Relaxed crystal structures

TbGa2 (P6/mmm), relaxed in PBE:
{"group": "P6/mmm", "cell": {"a": 4.227, "c": 4.115}, "sites": [["Tb", "1a", 0, 0, 0], ["Ga", "2d", "1/3", "2/3", 0.5]]}

YAu2 (Imma), no spin, relaxed in PBE:
{"group": "Imma", "cell": {"a": 4.425, "b": 6.891, "c": 8.665}, "sites": [["Y", "4e", 0, 0.25, 0.5405], ["Au", "8h", 0, 0.0297, 0.1568]]}

PrGa2 (P6/mmm), no spin, relaxed in PBE:
{"group": "P6/mmm", "cell": {"a": 4.302, "c": 4.344}, "sites": [["Pr", "1a", 0, 0, 0], ["Ga", "2d", "1/3", "2/3", 0.5]]}

LaGe2 (P6/mmm), relaxed in PBE:
{"group": "P6/mmm", "cell": {"a": 4.467, "c": 4.245}, "sites": [["La", "1a", 0, 0, 0], ["Ge", "2d", "1/3", "2/3", 0.5]]}
